Relaxed surfaces of BeRh5Al4 (P4/mmm)

Miller indices refer to the conventional cell with roughly a = 2.9 Å, c = 14.7 Å. A slab's termination, or an adsorbate's site, needn't be the most stable one. Unless it was free, the lattice is the bulk crystal's, which may come from another functional.

A (110) slab (20 Al, 5 Be and 25 Rh atoms), relaxed in r2SCAN:
50
Lattice="4.1577 0 0 0 14.6713 0 0 0 22.6555" pbc="T T F"
Al 0 2.789 7.144
Al 0 5.832 7.06
Al 0 8.84 7.06
Al 0 11.882 7.144
Rh 2.079 4.344 7.207
Rh 2.079 7.336 7.186
Rh 2.079 10.327 7.207
Rh 2.079 1.345 7.315
Rh 2.079 13.326 7.315
Be 0 0 7.409
Al 2.079 2.84 9.244
Al 2.079 5.844 9.191
Rh 0 7.336 9.249
Al 2.079 8.827 9.191
Al 2.079 11.831 9.244
Be 2.079 0 9.281
Rh 0 1.37 9.314
Rh 0 4.361 9.259
Rh 0 10.311 9.259
Rh 0 13.301 9.314
Be 0 0 11.328
Rh 2.079 1.373 11.328
Al 0 2.842 11.328
Rh 2.079 4.378 11.328
Al 0 5.847 11.328
Rh 2.079 7.336 11.328
Al 0 8.824 11.328
Rh 2.079 10.294 11.328
Al 0 11.83 11.328
Rh 2.079 13.299 11.328
Rh 0 1.37 13.341
Rh 0 13.301 13.341
Be 2.079 0 13.374
Al 2.079 2.84 13.411
Rh 0 4.361 13.397
Rh 0 7.336 13.406
Rh 0 10.311 13.397
Al 2.079 11.831 13.411
Al 2.079 5.844 13.464
Al 2.079 8.827 13.464
Be 0 0 15.247
Rh 2.079 1.345 15.34
Rh 2.079 13.326 15.34
Rh 2.079 4.344 15.448
Rh 2.079 10.327 15.448
Al 0 2.789 15.512
Rh 2.079 7.336 15.47
Al 0 11.882 15.512
Al 0 5.832 15.595
Al 0 8.84 15.595

A (105) slab (20 Al, 5 Be and 25 Rh atoms), relaxed in r2SCAN:
50
Lattice="2.94 0 0 0 20.7685 0 0 0 22.8558" pbc="T T F"
Al 0 6.189 7.092
Al 0 10.448 7.088
Al 0 1.932 7.196
Rh 1.47 8.317 7.226
Rh 1.47 4.064 7.295
Rh 1.47 12.566 7.304
Al 0 14.68 7.358
Rh 1.47 20.589 7.401
Rh 1.47 16.732 7.499
Be 0 18.64 7.603
Al 0 8.335 9.22
Al 0 4.1 9.292
Rh 1.47 6.212 9.301
Rh 1.47 10.445 9.269
Al 0 12.589 9.332
Rh 1.47 1.989 9.392
Be 0 16.613 9.398
Al 0 20.641 9.388
Rh 1.47 14.66 9.466
Rh 1.47 18.575 9.478
Rh 1.47 8.352 11.334
Al 0 10.49 11.346
Rh 1.47 4.142 11.428
Al 0 6.255 11.381
Rh 1.47 12.549 11.401
Be 0 14.526 11.428
Al 0 2.029 11.475
Rh 1.47 16.503 11.455
Al 0 18.562 11.51
Rh 1.47 20.7 11.522
Rh 1.47 10.477 13.378
Rh 1.47 14.392 13.39
Rh 1.47 6.294 13.463
Al 0 8.411 13.467
Be 0 12.439 13.457
Al 0 16.463 13.524
Rh 1.47 2.071 13.555
Al 0 4.183 13.564
Rh 1.47 18.606 13.587
Al 0 20.717 13.636
Be 0 10.412 15.253
Rh 1.47 12.32 15.357
Rh 1.47 8.463 15.454
Al 0 14.372 15.498
Rh 1.47 4.22 15.561
Rh 1.47 16.486 15.552
Rh 1.47 20.735 15.629
Al 0 6.351 15.66
Al 0 2.095 15.763
Al 0 18.604 15.768

A (103) slab (20 Al, 5 Be and 25 Rh atoms), relaxed in r2SCAN with the first 20 atoms held:
50
Lattice="2.94 0 0 0 17.1184 0 0 0 27.8115" pbc="T T F"
Rh 1.47 0.985 11.646
Be 0 9.545 11.646
Al 0 16.05 12.127
Rh 1.47 7.628 12.209
Rh 1.47 14.025 12.625
Al 0 5.641 12.73
Al 0 11.933 13.082
Rh 1.47 3.549 13.188
Rh 1.47 9.947 13.603
Al 0 1.525 13.686
Be 0 8.03 14.166
Rh 1.47 16.589 14.166
Al 0 14.535 14.647
Rh 1.47 6.113 14.729
Rh 1.47 12.511 15.145
Al 0 4.126 15.25
Al 0 10.418 15.602
Rh 1.47 2.034 15.707
Rh 1.47 8.432 16.123
Al 0 0.01 16.206
Rh 1.47 10.512 7.406
Al 0 8.576 7.73
Rh 1.47 6.58 8.234
Al 0 4.522 8.55
Rh 1.47 12.848 8.73
Rh 1.47 2.539 9.176
Be 0 11.033 9.211
Al 0 0.468 9.501
Rh 1.47 9.133 9.779
Rh 1.47 15.603 10.12
Al 0 7.12 10.202
Al 0 13.544 10.536
Rh 1.47 5.067 10.696
Al 0 3.026 11.128
Rh 1.47 11.475 11.136
Be 0 6.497 16.686
Rh 1.47 15.064 16.654
Al 0 13.046 17.195
Rh 1.47 4.493 17.28
Rh 1.47 11.013 17.632
Al 0 2.493 17.879
Al 0 8.984 18.1
Rh 1.47 0.447 18.17
Rh 1.47 6.921 18.651
Be 0 5.217 18.832
Al 0 15.596 18.833
Rh 1.47 13.544 19.144
Al 0 11.583 19.792
Rh 1.47 9.527 20.083
Al 0 7.619 20.538

A (111) slab (40 Al, 10 Be and 50 Rh atoms), relaxed in r2SCAN:
100
Lattice="8.3155 0 0 2.0789 14.8179 0 0 0 24.6315" pbc="T T F"
Be 8.32 0.161 7.602
Rh 6.302 1.248 7.613
Rh 2.016 1.255 7.61
Al 4.159 2.704 7.634
Al 8.315 2.735 7.609
Rh 2.088 4.241 7.857
Rh 6.228 4.239 7.86
Al 4.158 5.746 7.907
Al 8.316 5.732 7.9
Rh 2.077 7.216 8.208
Rh 6.239 7.209 8.205
Al 4.158 8.727 8.275
Al 8.315 8.73 8.284
Rh 2.079 10.211 8.6
Rh 6.237 10.197 8.603
Al 4.162 11.769 8.735
Al 8.311 11.769 8.743
Rh 2.078 13.204 9.031
Rh 6.237 13.206 9.091
Be 4.128 14.561 9.362
Be 8.343 14.558 9.368
Rh 4.156 1.023 9.536
Rh 8.316 1.07 9.623
Al 2.091 2.499 9.699
Al 6.223 2.498 9.701
Rh 4.157 4.021 9.902
Rh 8.316 4.014 9.898
Al 2.078 5.484 10.022
Al 6.238 5.481 10.024
Rh 4.158 6.959 10.253
Rh 8.316 6.957 10.252
Al 2.077 8.446 10.379
Al 6.239 8.443 10.38
Rh 4.158 9.906 10.621
Rh 8.316 9.913 10.634
Al 2.076 11.426 10.808
Al 6.24 11.437 10.799
Rh 4.15 12.887 11.063
Rh 8.324 12.888 11.073
Be 2.078 14.218 11.288
Be 6.237 14.226 11.286
Rh 2.074 0.768 11.572
Rh 6.24 0.769 11.574
Al 4.158 2.202 11.732
Al 8.314 2.238 11.789
Rh 2.081 3.744 11.956
Rh 6.234 3.742 11.959
Al 4.158 5.205 12.14
Al 8.315 5.203 12.138
Rh 2.079 6.68 12.316
Rh 6.237 6.68 12.316
Al 4.158 8.156 12.494
Al 8.315 8.154 12.492
Rh 2.077 9.615 12.675
Rh 6.239 9.618 12.672
Al 4.159 11.121 12.842
Al 8.315 11.158 12.9
Rh 2.084 12.592 13.06
Rh 6.233 12.591 13.058
Be 4.159 13.96 13.344
Be 8.315 13.952 13.345
Rh 4.149 0.472 13.559
Rh 8.323 0.473 13.569
Al 2.082 1.933 13.824
Al 6.233 1.922 13.833
Rh 4.157 3.446 13.997
Rh 8.315 3.454 14.011
Al 2.08 4.913 14.252
Al 6.234 4.917 14.252
Rh 4.158 6.403 14.38
Rh 8.315 6.4 14.379
Al 2.08 7.876 14.61
Al 6.236 7.878 14.608
Rh 4.157 9.346 14.734
Rh 8.316 9.339 14.73
Al 2.067 10.861 14.932
Al 6.25 10.861 14.931
Rh 4.158 12.29 15.008
Rh 8.317 12.337 15.095
Be 2.108 13.616 15.269
Be 6.209 13.62 15.263
Rh 6.236 0.154 15.54
Rh 2.079 0.155 15.601
Al 4.162 1.591 15.888
Al 8.311 1.59 15.896
Rh 2.079 3.148 16.032
Rh 6.236 3.163 16.029
Al 4.158 4.63 16.347
Al 8.315 4.633 16.357
Rh 2.081 6.144 16.424
Rh 6.234 6.15 16.426
Al 4.157 7.627 16.731
Al 8.315 7.614 16.724
Rh 2.07 9.118 16.774
Rh 6.245 9.121 16.772
Al 4.158 10.625 17.022
Al 8.314 10.656 16.997
Rh 2.141 12.105 17.021
Rh 6.172 12.112 17.018
Be 4.153 13.198 17.03
